Relaxed structures from a DFT study of these cases:
- an O vacancy with added H near the interface of amorphous Al2O3 on amorphous InGaZnO4
- an O vacancy near the interface of amorphous Al2O3 on amorphous InGaZnO4

They can include metastable forms and reference structures, such as a clean host or a free molecule. Learned potentials proposed many of the starting structures, and made any amorphous part.

A periodic cell (Al52Ga20HIn20O157Zn20, charge +1), relaxed in r2SCAN:
270
Lattice="11 0 0 0 11 0 0 0 25.6374" pbc="T T T"
O 7.585 9.479 0.223
O 0.298 9.915 0.239
Ga 8.305 3.757 0.318
In 2.585 3.941 0.496
Zn 6.995 0.267 0.67
Zn 3.596 0.521 0.692
O 5.713 7.179 0.66
In 9.424 9.081 1.048
Ga 5.704 5.294 1.075
O 8.982 5.323 1.115
In 3.587 7.497 1.079
O 5.875 3.235 1.161
In 10.962 6.141 1.217
O 1.4 7.715 1.159
O 3.85 5.373 1.327
O 3.135 2.198 1.634
O 9.098 2.647 1.591
Zn 10.994 2.891 1.634
O 3.36 9.791 1.588
O 0.448 0.974 1.741
Zn 1.482 9.643 1.841
O 0.946 4.448 2.194
O 5.83 0.272 2.328
O 8.796 10.627 2.41
Ga 5.774 2.107 2.54
O 9.637 7.554 2.555
O 6.396 5.547 2.866
Zn 8.45 5.817 2.965
Ga 10.373 0.304 3.051
O 4.301 7.674 3.088
Ga 2.854 2.007 3.419
Zn 8.841 2.873 3.483
O 0.388 9.724 3.485
In 4.28 9.851 3.478
O 1.004 6.679 3.716
O 7.146 2.085 3.785
O 4.599 2.676 3.877
Zn 4.973 4.687 3.957
Ga 1.318 4.833 3.989
Ga 10.727 7.987 3.995
O 2.93 0.341 4.132
In 7.379 10.899 4.064
Zn 2.839 7.09 4.208
O 9.363 4.526 4.254
In 6.04 7.306 4.279
O 1.645 2.962 4.363
O 10.088 1.454 4.456
O 6.027 9.376 4.461
O 3.19 5.169 4.562
O 7.945 6.869 4.968
Zn 1.611 10.208 4.994
O 2.917 8.801 5.086
Ga 5.763 2.393 5.449
O 8.765 9.97 5.385
O 6.18 4.214 5.507
Zn 0.135 2.887 5.659
O 10.687 8.097 5.814
O 6.708 0.9 5.913
O 0.84 4.826 5.901
In 8.261 4.967 5.937
O 5.086 6.789 6.107
In 9.752 0.459 6.388
In 2.808 3.972 6.354
O 4.198 2.247 6.546
In 8.674 8.185 6.565
Zn 0.283 6.442 6.743
O 0.786 10.693 6.672
In 3.806 8.196 6.871
Zn 2.752 0.875 7.076
O 1.537 2.429 7.142
O 9.804 2.489 7.062
O 4.19 10.349 7.192
Zn 5.639 5.316 7.324
O 9.383 6.255 7.368
O 1.745 7.558 7.588
In 6.373 10.749 7.563
O 7.042 8.761 7.748
O 7.444 4.346 7.771
Ga 0.783 9.168 7.754
O 4.023 4.417 7.98
O 8.467 0.318 8.086
In 8.122 2.473 8.438
Ga 4.471 2.624 8.488
O 6.122 1.74 8.597
O 10.123 8.974 8.602
In 0.324 2.847 8.806
Zn 8.535 5.46 9.003
O 4.163 8.271 8.956
Ga 3.848 10.2 9.047
O 3.357 1.12 9.124
O 1.958 9.723 9.134
O 5.954 6.026 9.219
In 6.236 8.051 9.534
O 9.491 3.744 9.564
Zn 2.325 7.651 9.637
O 0.086 1.035 9.838
O 5.641 10.231 9.824
O 1.718 3.904 9.905
In 9.432 10.845 9.883
Ga 10.018 7.853 10.133
O 8.36 6.989 10.249
O 4.622 3.326 10.31
Ga 4.805 5.181 10.388
O 0.572 6.957 10.398
Zn 1.73 0.134 10.471
Zn 6.219 1.165 10.48
O 8.153 1.447 10.534
O 3.321 6.371 10.804
Ga 2.899 2.958 10.99
O 9.75 9.339 11.281
In 9.278 2.889 11.549
In 1.346 5.364 11.547
O 2.805 9.703 11.643
O 2.193 1.479 11.789
Zn 4.624 10.227 11.843
O 5.653 5.815 11.986
Zn 7.588 6.276 12.037
O 5.384 0.929 12.131
O 10.981 3.824 12.153
Ga 4.327 7.05 12.283
O 5.531 8.546 12.258
O 2.982 4.217 12.353
O 8.105 4.427 12.409
O 10.073 1.358 12.92
Ga 0.914 1.356 13.089
Ga 9.706 8.924 13.083
O 8.115 7.87 13.202
Ga 2.162 9.205 13.299
O 0.455 8.299 13.406
O 3.123 7.488 13.513
O 0.777 5.626 13.706
Ga 6.008 1.317 13.775
Ga 6.551 8.684 13.847
Zn 3.236 3.338 13.948
Al 0.074 4.064 13.895
O 1.346 10.829 13.979
O 7.572 2.265 14.114
Al 7.955 4.026 14.091
O 1.198 2.742 14.311
O 6.436 10.509 14.41
O 9.396 9.988 14.516
O 4.689 2.272 14.583
Al 0.597 7.044 14.664
O 9.566 3.921 14.817
In 9.297 1.085 14.873
O 7.342 5.506 14.937
O 3.018 9.326 15.09
O 5.66 7.697 15.232
O 4.024 5.806 15.424
Al 3.55 7.598 15.351
O 10.082 7.319 15.518
Al 1.856 10.508 15.694
Al 5.72 5.748 15.795
O 1.875 6.912 15.835
O 3.002 3.533 15.95
Al 8.546 6.529 15.972
Al 9.671 9.102 16.047
H 6.044 1.428 16.166
Al 1.343 2.607 16.186
Al 2.42 5.212 16.186
Al 6.509 10.919 16.162
O 2.219 1.09 16.307
Al 4.604 2.752 16.327
O 8.058 8.267 16.327
O 10.553 1.976 16.362
O 0.666 4.347 16.391
O 0.339 9.759 16.41
O 8.237 0.098 16.545
O 5.772 4.087 16.611
Al 9.873 3.666 16.701
O 5.5 9.743 16.904
Al 6.397 8.172 16.984
O 8.883 5.191 17.109
O 8.118 2.829 17.215
O 6.592 6.366 17.331
O 3.924 7.741 17.334
Al 7.269 4.345 17.553
O 2.655 10.223 17.679
Al 8.034 1.236 17.919
O 4.3 1.943 17.869
O 2.555 5.308 17.944
Al 4.114 9.376 17.904
Al 0.897 9.644 18.116
Al 2.625 1.098 18.161
O 1.519 2.604 18.15
Al 2.712 6.971 18.403
O 6.538 0.543 18.596
O 10.282 3.545 18.552
Al 1.123 4.397 18.577
O 1.341 8.027 18.614
O 10.142 9.146 18.641
O 6.723 8.463 18.745
O 0.85 0.25 18.922
Al 10.928 1.881 18.875
O 0.069 5.807 18.87
O 9.373 0.955 18.981
Al 7.187 6.766 19.167
O 7.453 4.757 19.282
Al 9.44 5.076 19.267
Al 10.66 7.482 19.319
Al 5.143 1.528 19.432
O 8.914 6.847 19.38
O 4.543 9.377 19.658
Al 9.495 10.359 19.743
Al 6.389 9.945 19.812
O 3.382 0.917 19.864
O 3.449 6.811 19.996
O 1.837 4.317 20.343
O 6.012 2.809 20.428
O 5.93 6.383 20.362
O 7.989 10.184 20.534
O 0.481 1.942 20.594
Al 0.977 0.207 20.818
O 5.6 0.37 20.846
Al 6.139 4.623 20.789
Al 4.847 7.78 20.779
O 2.088 9.795 20.892
O 9.783 4.716 20.976
O 0.115 7.486 21.036
Al 3.777 10.515 20.962
Al 2.947 5.51 21.067
O 10.444 10.392 21.173
Al 1.349 3.084 21.519
O 6.21 8.786 21.47
O 4.368 4.572 21.616
Al 6.611 1.664 21.817
Al 1.681 8.192 21.806
Al 0.078 5.8 21.854
O 3.628 8.281 22.044
O 1.85 6.313 22.194
Al 7.6 9.618 22.164
O 8.277 2.348 22.258
O 7.188 4.863 22.293
Al 8.87 4.208 22.412
O 2.713 2.471 22.515
O 1.023 0.445 22.626
O 0.488 4.043 22.678
O 3.903 10.974 22.764
Al 4.161 3.392 22.923
Al 10.615 10.237 22.949
O 6.985 0.108 23.011
O 9.059 9.083 23.035
O 5.632 2.428 23.116
O 9.785 5.944 23.116
Al 2.502 0.876 23.345
O 0.768 8.842 23.308
O 5.026 6.428 23.595
Al 6.586 5.764 23.708
Al 4.151 7.901 23.657
Al 9.283 7.464 23.791
Al 5.365 10.825 23.763
Al 8.729 1.739 23.88
O 10.002 0.539 24.229
O 9.333 3.55 24.21
O 7.58 7.168 24.201
O 5.364 9.121 24.268
Al 0.112 3.968 24.36
O 4.079 3.491 24.688
O 2.835 8.032 24.786
O 2.189 0.549 25.003
Al 5.733 2.656 25.011
Al 1.054 8.376 25.036
O 6.714 4.612 25.09
O 5.223 0.824 25.231
O 7.518 1.962 25.177
Al 6.567 8.223 25.216
O 0.616 2.592 25.345
O 1.004 5.174 25.253
O 10.273 7.656 25.258
Al 0.475 0.753 25.51

A periodic cell (Al52Ga20HIn20O157Zn20, charge +3), relaxed in r2SCAN:
270
Lattice="11 0 0 0 11 0 0 0 25.6374" pbc="T T T"
O 7.548 9.503 0.194
O 0.269 9.928 0.21
Ga 8.285 3.702 0.292
In 2.561 3.954 0.482
Zn 6.905 0.28 0.582
Zn 3.552 0.531 0.639
O 5.661 7.221 0.627
Ga 5.691 5.327 1.026
O 8.973 5.293 0.995
In 9.391 9.077 0.976
In 10.93 6.143 1.101
In 3.561 7.503 1.077
O 1.384 7.717 1.128
O 5.878 3.231 1.156
O 3.843 5.37 1.356
Zn 10.949 2.938 1.646
O 0.406 1.001 1.715
O 3.148 2.186 1.653
O 9.045 2.65 1.66
O 3.264 9.878 1.657
Zn 1.395 9.619 1.826
O 0.916 4.53 2.144
O 5.784 0.274 2.28
O 8.784 10.54 2.449
Ga 5.652 2.104 2.52
O 9.569 7.52 2.467
O 6.371 5.643 2.805
Zn 8.375 5.774 2.8
Ga 10.335 0.342 3.013
O 4.234 7.724 3.122
Ga 2.809 2.08 3.435
O 0.311 9.733 3.466
In 4.114 9.913 3.542
Zn 8.747 2.867 3.554
O 7.02 1.999 3.844
Zn 4.894 4.776 3.83
O 0.946 6.733 3.792
O 4.555 2.762 3.878
Ga 10.59 7.976 3.937
In 7.313 10.838 3.92
Ga 1.261 4.882 3.973
O 1.453 2.991 4.194
O 9.229 4.603 4.19
Zn 2.775 7.145 4.259
O 2.853 0.498 4.42
In 5.939 7.394 4.352
O 9.956 1.414 4.451
O 3.137 5.2 4.564
O 5.853 9.526 4.551
O 7.813 7.087 5.094
O 2.822 8.911 5.087
Zn 1.373 10.174 5.072
Ga 5.939 2.647 5.423
O 6.18 4.476 5.388
Zn 0.224 2.851 5.669
O 10.435 8.195 5.724
O 8.182 10.149 5.767
O 0.84 4.875 5.926
In 8.21 5.165 5.887
O 4.953 6.954 6.197
O 7.169 1.604 6.35
In 9.549 0.545 6.405
Zn 3.064 1.019 6.413
In 2.819 4.154 6.449
O 4.401 2.453 6.53
Zn 0.244 6.579 6.65
O 0.467 10.697 6.668
In 8.564 8.246 6.756
In 3.634 8.346 6.927
O 1.71 2.374 7.025
O 9.935 2.529 7.076
O 4.281 10.571 7.172
Zn 5.629 5.569 7.425
O 9.39 6.303 7.375
In 6.524 10.886 7.436
O 1.601 7.759 7.512
O 7.386 4.532 7.752
Ga 0.662 9.312 7.879
O 7.011 8.927 8.043
O 4.063 4.545 8.051
In 8.018 2.582 8.174
O 8.501 0.451 8.346
Ga 4.555 2.749 8.47
O 6.143 1.775 8.747
In 0.351 2.597 8.729
O 10.059 8.982 8.788
Zn 8.641 5.414 9.011
O 3.956 8.498 8.966
Ga 3.742 10.571 8.985
O 1.89 10.051 9.094
O 3.409 1.446 9.298
O 5.972 6.247 9.354
O 9.374 3.509 9.575
In 5.914 8.29 9.697
O 1.679 3.701 9.867
Zn 2.383 8.001 10.01
O 5.327 10.396 10.026
O 10.862 1.089 10.136
In 9.24 10.785 10.141
Ga 10.105 7.805 10.287
O 4.756 3.387 10.359
O 8.676 6.687 10.43
Ga 4.935 5.204 10.466
O 0.752 7.056 10.507
Zn 5.958 1.317 10.581
Zn 1.444 0.018 10.674
O 3.391 6.33 10.808
Ga 2.995 2.741 10.86
In 1.45 5.244 11.308
O 7.886 0.987 11.38
O 9.849 9.283 11.473
In 9.415 2.792 11.561
O 2.631 9.492 11.63
O 2.264 1.329 11.807
Zn 4.408 10.29 11.883
Zn 7.756 5.993 12.025
O 5.461 8.498 12.079
O 10.856 4.237 12.236
O 5.693 5.774 12.164
O 2.907 4.022 12.285
Ga 4.304 6.981 12.305
O 5.251 0.945 12.371
O 8.033 4.125 12.451
O 10.237 1.366 12.947
Ga 6.928 0.788 13.05
Ga 1.085 1.343 13.183
O 8.215 7.649 13.207
Ga 9.708 8.824 13.268
Ga 2.086 9.065 13.353
O 3.071 7.398 13.515
O 0.423 8.129 13.634
Ga 6.571 8.35 13.603
Zn 3.688 3.878 13.935
Al 0.042 4.092 13.962
O 1.415 10.751 14.004
O 6.788 10.166 14.07
O 7.677 1.958 14.233
Al 7.816 3.811 14.157
O 5.725 3.774 14.339
O 1.079 2.721 14.38
O 1.014 5.485 14.409
O 9.491 9.93 14.712
In 9.52 1.078 14.932
O 9.532 3.765 14.872
H 5.702 3.036 14.966
O 7.478 5.434 15.038
Al 0.577 7.075 15.042
O 3.142 9.262 15.047
O 5.646 7.462 15.059
O 3.921 5.689 15.189
Al 5.689 5.441 15.337
Al 3.652 7.542 15.292
Al 2.031 10.47 15.692
O 3.016 3.509 15.799
Al 7.125 10.096 15.808
Al 2.168 5.174 15.887
O 10.052 7.332 15.894
O 1.996 6.998 16.142
Al 1.368 2.543 16.178
Al 8.451 6.529 16.188
O 7.897 8.479 16.219
O 2.304 1.068 16.298
Al 9.805 9.116 16.355
O 0.545 9.684 16.376
O 8.237 0.195 16.509
O 10.601 1.91 16.537
O 0.673 4.268 16.582
Al 9.835 3.606 16.748
O 5.632 9.728 16.668
O 5.595 4.426 16.899
Al 6.22 8.009 16.995
O 7.963 2.868 17.193
O 8.98 5.137 17.21
Al 4.011 3.772 17.268
O 4.21 7.719 17.272
O 6.959 6.432 17.369
Al 7.255 4.461 17.605
O 2.798 10.205 17.63
O 2.801 5.105 17.765
Al 4.309 9.442 17.813
Al 7.877 1.249 17.883
O 4.253 2.262 18.062
O 1.579 2.561 18.125
Al 1.063 9.627 18.075
Al 2.676 1.103 18.156
Al 2.777 6.915 18.166
O 10.118 9.147 18.376
Al 1.112 4.311 18.508
O 6.411 0.563 18.61
O 10.28 3.494 18.584
O 1.423 8.006 18.58
O 6.679 8.493 18.716
O 0.875 0.208 18.841
Al 10.894 1.812 18.758
O 0.179 5.788 18.806
O 9.306 0.92 18.879
Al 9.482 5.073 19.207
Al 7.28 6.842 19.207
Al 10.749 7.454 19.24
O 7.501 4.794 19.339
O 9.013 6.888 19.323
Al 5.129 1.579 19.501
O 4.553 9.4 19.606
Al 9.48 10.329 19.625
O 3.394 0.874 19.834
O 3.486 6.753 19.815
Al 6.369 9.992 19.805
O 1.89 4.272 20.242
O 5.974 6.419 20.345
O 6.033 2.846 20.447
O 0.485 1.91 20.494
O 7.999 10.162 20.473
Al 0.976 0.19 20.746
Al 4.847 7.785 20.685
Al 6.183 4.659 20.79
O 2.09 9.779 20.831
O 5.596 0.4 20.887
O 9.804 4.761 20.929
Al 3.773 10.488 20.94
Al 2.961 5.51 20.961
O 0.123 7.51 20.965
O 10.458 10.328 21.048
Al 1.337 3.067 21.434
O 6.188 8.822 21.435
O 4.376 4.602 21.582
Al 1.68 8.188 21.742
Al 6.619 1.703 21.82
Al 0.079 5.817 21.804
O 3.624 8.234 21.964
O 1.853 6.301 22.087
Al 7.593 9.64 22.122
O 8.287 2.367 22.22
O 7.215 4.886 22.29
Al 8.899 4.223 22.374
O 0.998 0.437 22.547
O 2.706 2.47 22.456
O 0.477 4.019 22.612
O 3.863 10.952 22.735
Al 4.136 3.418 22.892
Al 10.608 10.227 22.863
O 7.006 0.132 23
O 9.057 9.088 22.977
O 5.615 2.455 23.107
O 9.806 5.955 23.082
Al 2.469 0.88 23.289
O 0.771 8.841 23.251
O 5.028 6.444 23.596
Al 4.144 7.912 23.606
Al 6.585 5.773 23.695
Al 9.274 7.469 23.743
Al 5.351 10.848 23.702
Al 8.725 1.74 23.835
O 10.003 0.543 24.175
O 9.335 3.546 24.178
O 7.58 7.177 24.193
O 5.355 9.143 24.207
Al 0.116 3.964 24.305
O 4.042 3.504 24.668
O 2.842 8.072 24.765
O 2.149 0.57 24.953
Al 5.709 2.693 24.987
Al 1.056 8.402 24.987
O 7.514 1.977 25.147
O 6.672 4.609 25.071
O 5.19 0.84 25.186
O 1.022 5.184 25.173
O 10.273 7.672 25.203
Al 6.536 8.241 25.171
O 0.59 2.618 25.352
Al 0.441 0.773 25.477

A periodic cell (Al52Ga20HIn20O157Zn20, charge +3), relaxed in r2SCAN:
270
Lattice="11 0 0 0 11 0 0 0 25.6374" pbc="T T T"
O 7.543 9.502 0.209
O 0.269 9.934 0.221
Ga 8.301 3.705 0.282
In 2.57 3.963 0.481
Zn 6.9 0.282 0.583
Zn 3.549 0.539 0.636
O 5.671 7.228 0.652
Ga 5.701 5.332 1.027
O 8.981 5.299 0.996
In 9.39 9.081 0.979
In 10.934 6.149 1.095
In 3.565 7.504 1.083
O 1.388 7.722 1.145
O 5.872 3.243 1.161
O 3.853 5.368 1.388
Zn 10.963 2.953 1.65
O 0.415 1.011 1.721
O 3.166 2.197 1.667
O 9.06 2.66 1.66
O 3.259 9.896 1.669
Zn 1.392 9.626 1.833
O 0.922 4.553 2.157
O 5.777 0.286 2.294
Ga 5.628 2.117 2.52
O 9.568 7.531 2.485
O 8.777 10.551 2.451
O 6.377 5.653 2.818
Zn 8.382 5.785 2.791
Ga 10.327 0.358 3.005
O 4.226 7.737 3.128
Ga 2.797 2.099 3.441
Zn 8.742 2.879 3.543
O 0.303 9.749 3.474
In 4.112 9.93 3.544
O 7.007 2.031 3.842
Zn 4.867 4.802 3.809
O 0.944 6.748 3.84
O 4.547 2.783 3.895
In 7.304 10.864 3.916
Ga 1.258 4.895 3.986
Ga 10.59 7.995 3.953
O 1.429 3.001 4.19
O 9.233 4.613 4.188
Zn 2.78 7.157 4.277
In 5.948 7.412 4.329
O 2.856 0.524 4.438
O 9.942 1.423 4.449
O 3.127 5.205 4.597
O 5.85 9.543 4.559
O 7.802 7.102 5.121
O 2.807 8.935 5.09
Zn 1.372 10.213 5.064
Ga 5.922 2.684 5.415
O 6.156 4.518 5.405
Zn 0.22 2.866 5.673
O 10.432 8.223 5.746
O 8.165 10.167 5.771
In 8.227 5.175 5.883
O 0.838 4.886 5.953
O 4.915 6.975 6.152
O 7.133 1.626 6.346
In 9.545 0.553 6.395
Zn 3.056 1.055 6.423
In 2.81 4.191 6.502
O 4.381 2.522 6.553
Zn 0.24 6.594 6.658
O 0.464 10.72 6.667
In 8.555 8.261 6.772
In 3.636 8.379 6.918
O 1.703 2.402 7.035
O 9.922 2.537 7.068
O 4.267 10.603 7.175
Zn 5.654 5.578 7.318
O 9.39 6.311 7.376
In 6.514 10.894 7.407
O 1.597 7.765 7.543
O 7.392 4.527 7.737
Ga 0.632 9.319 7.86
O 6.998 8.956 8.046
O 4.093 4.585 8.134
In 8.009 2.582 8.171
O 8.494 0.46 8.338
Ga 4.556 2.728 8.481
In 0.322 2.602 8.729
O 6.14 1.766 8.753
O 10.035 8.981 8.784
Zn 8.643 5.406 8.998
O 3.933 8.522 8.957
Ga 3.704 10.572 8.986
O 1.849 10.053 9.093
O 5.943 6.302 9.241
O 3.374 1.451 9.273
O 9.358 3.509 9.576
In 5.901 8.319 9.694
O 1.64 3.726 9.852
Zn 2.304 7.978 9.922
O 5.282 10.411 10.041
O 10.827 1.098 10.147
Ga 4.762 5.23 10.147
In 9.227 10.768 10.127
Ga 10.067 7.798 10.293
O 4.725 3.382 10.362
O 8.607 6.709 10.389
O 0.696 7.024 10.51
Zn 5.93 1.306 10.579
O 3.309 6.338 10.72
Zn 1.378 10.962 10.704
Ga 2.927 2.722 10.821
O 7.869 0.958 11.39
In 1.433 5.237 11.369
O 9.852 9.283 11.478
In 9.441 2.773 11.562
O 2.591 9.476 11.628
O 2.227 1.304 11.776
Zn 7.677 5.963 11.946
Zn 4.351 10.281 11.88
O 5.571 5.664 11.994
O 5.466 8.453 12.029
Ga 4.27 6.963 12.211
O 2.904 3.966 12.274
O 10.872 4.173 12.26
O 5.236 0.93 12.374
O 8.057 4.123 12.425
O 10.21 1.309 12.95
Ga 6.917 0.664 12.997
Zn 4.543 4.014 13.096
O 8.193 7.641 13.133
Ga 1.099 1.339 13.189
Ga 9.7 8.787 13.278
Ga 2.071 9.034 13.362
O 3.092 7.378 13.471
O 0.412 8.096 13.645
Ga 6.553 8.306 13.595
Al 0.023 4.066 14.004
O 1.394 10.735 14.007
Al 7.768 3.975 14.149
O 6.804 10.125 14.058
O 7.643 1.903 14.246
O 5.938 3.898 14.278
O 1.028 5.46 14.347
O 0.984 2.654 14.419
O 9.49 9.881 14.75
O 9.474 3.747 14.869
In 9.672 1.005 14.97
Al 0.595 7.018 15.048
O 3.142 9.242 15.02
H 7.129 1.848 15.072
O 7.519 5.562 15.071
O 5.654 7.531 15.06
O 3.977 5.708 15.207
Al 3.69 7.52 15.273
Al 5.699 5.326 15.352
Al 2.05 10.455 15.694
Al 2.275 5.12 15.768
Al 7.149 10.05 15.81
O 2.986 3.477 15.85
O 10.082 7.29 15.916
O 2.029 6.961 16.103
Al 1.42 2.565 16.19
O 2.278 1.042 16.32
Al 8.463 6.542 16.26
O 7.939 8.478 16.279
O 8.13 0.318 16.403
Al 9.86 9.044 16.384
O 0.567 9.668 16.383
O 0.652 4.274 16.55
O 10.604 1.902 16.585
O 5.654 9.727 16.681
Al 9.84 3.608 16.757
O 5.606 4.415 16.945
Al 6.205 7.99 17.008
O 7.942 2.87 17.192
Al 4.016 3.731 17.237
O 8.976 5.127 17.246
O 4.232 7.723 17.285
O 6.964 6.436 17.421
Al 7.249 4.46 17.645
O 2.82 10.191 17.637
O 2.812 5.095 17.785
Al 4.333 9.441 17.831
Al 7.861 1.254 17.882
O 4.252 2.233 18.076
O 1.573 2.557 18.142
Al 2.801 6.886 18.149
Al 1.099 9.614 18.083
Al 2.679 1.103 18.163
O 10.13 9.128 18.372
Al 1.143 4.324 18.473
O 6.416 0.555 18.634
O 10.27 3.483 18.59
O 1.436 7.981 18.563
Al 10.897 1.806 18.738
O 6.676 8.5 18.738
O 0.881 0.193 18.845
O 9.304 0.885 18.84
O 0.179 5.773 18.814
Al 9.492 5.06 19.216
Al 7.289 6.854 19.232
Al 10.767 7.437 19.242
O 9.024 6.886 19.335
O 7.508 4.785 19.375
Al 5.121 1.576 19.515
O 4.559 9.407 19.627
Al 9.487 10.314 19.621
O 3.498 6.762 19.822
Al 6.376 9.998 19.822
O 3.382 0.869 19.86
O 1.891 4.274 20.247
O 5.988 6.426 20.375
O 0.474 1.9 20.494
O 6.026 2.846 20.461
O 8.009 10.162 20.485
Al 0.981 0.186 20.739
Al 4.852 7.788 20.69
Al 6.19 4.661 20.797
O 2.088 9.766 20.835
O 5.599 0.404 20.91
O 9.81 4.76 20.942
Al 2.967 5.509 20.954
O 0.135 7.503 20.969
O 10.464 10.318 21.047
Al 3.769 10.48 20.953
Al 1.336 3.063 21.421
O 6.193 8.829 21.46
O 4.384 4.612 21.597
Al 1.688 8.178 21.744
Al 6.618 1.71 21.822
Al 0.092 5.809 21.806
O 3.631 8.238 21.976
O 1.866 6.298 22.095
Al 7.603 9.644 22.133
O 8.288 2.368 22.225
O 7.221 4.883 22.305
Al 8.902 4.217 22.377
O 1.001 0.43 22.547
O 2.706 2.47 22.458
O 0.486 4.01 22.615
O 3.863 10.948 22.748
Al 4.136 3.419 22.891
Al 10.617 10.222 22.858
O 7.023 0.139 23.021
O 9.066 9.089 22.989
O 5.615 2.453 23.118
O 9.826 5.952 23.098
Al 2.468 0.882 23.287
O 0.776 8.836 23.259
O 5.038 6.457 23.639
Al 4.148 7.922 23.616
Al 6.594 5.777 23.701
Al 9.287 7.468 23.746
Al 5.357 10.854 23.704
Al 8.716 1.726 23.835
O 10.007 0.545 24.182
O 9.34 3.541 24.184
O 7.593 7.179 24.205
O 5.356 9.152 24.224
Al 0.121 3.969 24.303
O 4.047 3.513 24.672
O 2.847 8.079 24.781
O 2.147 0.578 24.956
Al 5.712 2.698 24.99
Al 1.06 8.41 24.993
O 6.683 4.614 25.081
O 5.191 0.845 25.196
O 7.515 1.981 25.158
O 1.032 5.188 25.177
O 10.279 7.677 25.214
Al 6.536 8.239 25.174
O 0.598 2.628 25.363
Al 0.44 0.782 25.477
